Relaxed crystal structures

Ca2HfZrO6 (P21/c), relaxed in HSE06:
{"group": "P2_1/n", "cell": {"a": 5.569, "b": 5.747, "c": 7.991, "beta": 90.01}, "sites": [["Ca", "4e", 0.9869, 0.0493, 0.2499], ["Zr", "2c", 0.5, 0, 0.5], ["Hf", "2b", 0.5, 0, 0], ["O", "4e", 0.1045, 0.4604, 0.2506], ["O", "4e", 0.6986, 0.298, 0.0556], ["O", "4e", 0.6997, 0.299, 0.4447]]}

Sm2MgZrO6 (P21/c), relaxed in HSE06:
{"group": "P2_1/n", "cell": {"a": 5.496, "b": 5.745, "c": 7.972, "beta": 90.74}, "sites": [["Sm", "4e", 0.9806, 0.0594, 0.2521], ["Zr", "2c", 0.5, 0, 0.5], ["Mg", "2b", 0.5, 0, 0], ["O", "4e", 0.1174, 0.4536, 0.2481], ["O", "4e", 0.6972, 0.303, 0.0592], ["O", "4e", 0.6965, 0.2986, 0.4358]]}

Y2MgZrO6 (P21/c), relaxed in HSE06:
{"group": "P2_1/n", "cell": {"a": 5.397, "b": 5.661, "c": 7.966, "beta": 91.26}, "sites": [["Y", "4e", 0.9761, 0.0617, 0.2545], ["Zr", "2c", 0.5, 0, 0.5], ["Mg", "2b", 0.5, 0, 0], ["O", "4e", 0.132, 0.4415, 0.2459], ["O", "4e", 0.6934, 0.3041, 0.0642], ["O", "4e", 0.6954, 0.3002, 0.4257]]}

Ho2MgZrO6 (P21/c), relaxed in HSE06:
{"group": "P2_1/n", "cell": {"a": 5.37, "b": 5.64, "c": 7.97, "beta": 91.4}, "sites": [["Ho", "4e", 0.9741, 0.0621, 0.2548], ["Zr", "2c", 0.5, 0, 0.5], ["Mg", "2b", 0.5, 0, 0], ["O", "4e", 0.1349, 0.4402, 0.2455], ["O", "4e", 0.6931, 0.3037, 0.0655], ["O", "4e", 0.6959, 0.3003, 0.424]]}

Gd2MgZrO6 (P21/c), relaxed in HSE06:
{"group": "P2_1/n", "cell": {"a": 5.465, "b": 5.72, "c": 7.965, "beta": 90.87}, "sites": [["Gd", "4e", 0.9794, 0.0595, 0.2527], ["Zr", "2c", 0.5, 0, 0.5], ["Mg", "2b", 0.5, 0, 0], ["O", "4e", 0.1231, 0.4495, 0.2476], ["O", "4e", 0.6956, 0.3039, 0.0612], ["O", "4e", 0.6953, 0.2996, 0.4325]]}

Mg2HfZrO6 (R3), relaxed in HSE06:
{"group": "R3", "cell": {"a": 5.318, "c": 14.118}, "sites": [["Mg", "3a", 0, 0, 0.358], ["Mg", "3a", 0, 0, 0.6478], ["Zr", "3a", 0, 0, 0.146], ["Hf", "3a", 0, 0, 0.8599], ["O", "9b", 0.3037, 0.0071, 0.2524], ["O", "9b", 0.6991, 0.9961, 0.7554]]}

CaLa2ZrO6 (P21/c), relaxed in HSE06:
{"group": "P2_1/n", "cell": {"a": 5.78, "b": 6.003, "c": 8.378, "beta": 90.18}, "sites": [["La", "4e", 0.9835, 0.0514, 0.2536], ["Zr", "2c", 0.5, 0, 0.5], ["Ca", "2b", 0.5, 0, 0], ["O", "4e", 0.1242, 0.4425, 0.2339], ["O", "4e", 0.708, 0.3163, 0.0593], ["O", "4e", 0.6812, 0.2877, 0.4266]]}

Gd2MgZrO6 (Ibca), relaxed in HSE06:
{"group": "Ibca", "cell": {"a": 10.321, "b": 10.314, "c": 10.402}, "sites": [["Zr", "8b", 0.25, 0.25, 0.25], ["Mg", "8c", 0.9653, 0, 0.25], ["Gd", "8d", 0.25, 0.9675, 0], ["Gd", "8e", 0, 0.25, 0.9625], ["O", "16f", 0.3843, 0.1582, 0.3752], ["O", "16f", 0.3813, 0.388, 0.1655], ["O", "16f", 0.1598, 0.3765, 0.3796]]}

Gd2MgZrO6 (R3), relaxed in HSE06:
{"group": "R3", "cell": {"a": 5.606, "c": 14.307}, "sites": [["Gd", "3a", 0, 0, 0.285], ["Gd", "3a", 0, 0, 0.7867], ["Zr", "3a", 0, 0, 1.0078], ["Mg", "3a", 0, 0, 0.5083], ["O", "9b", 0.0667, 0.3496, 0.0754], ["O", "9b", 0.6422, 0.9325, 0.5761]]}
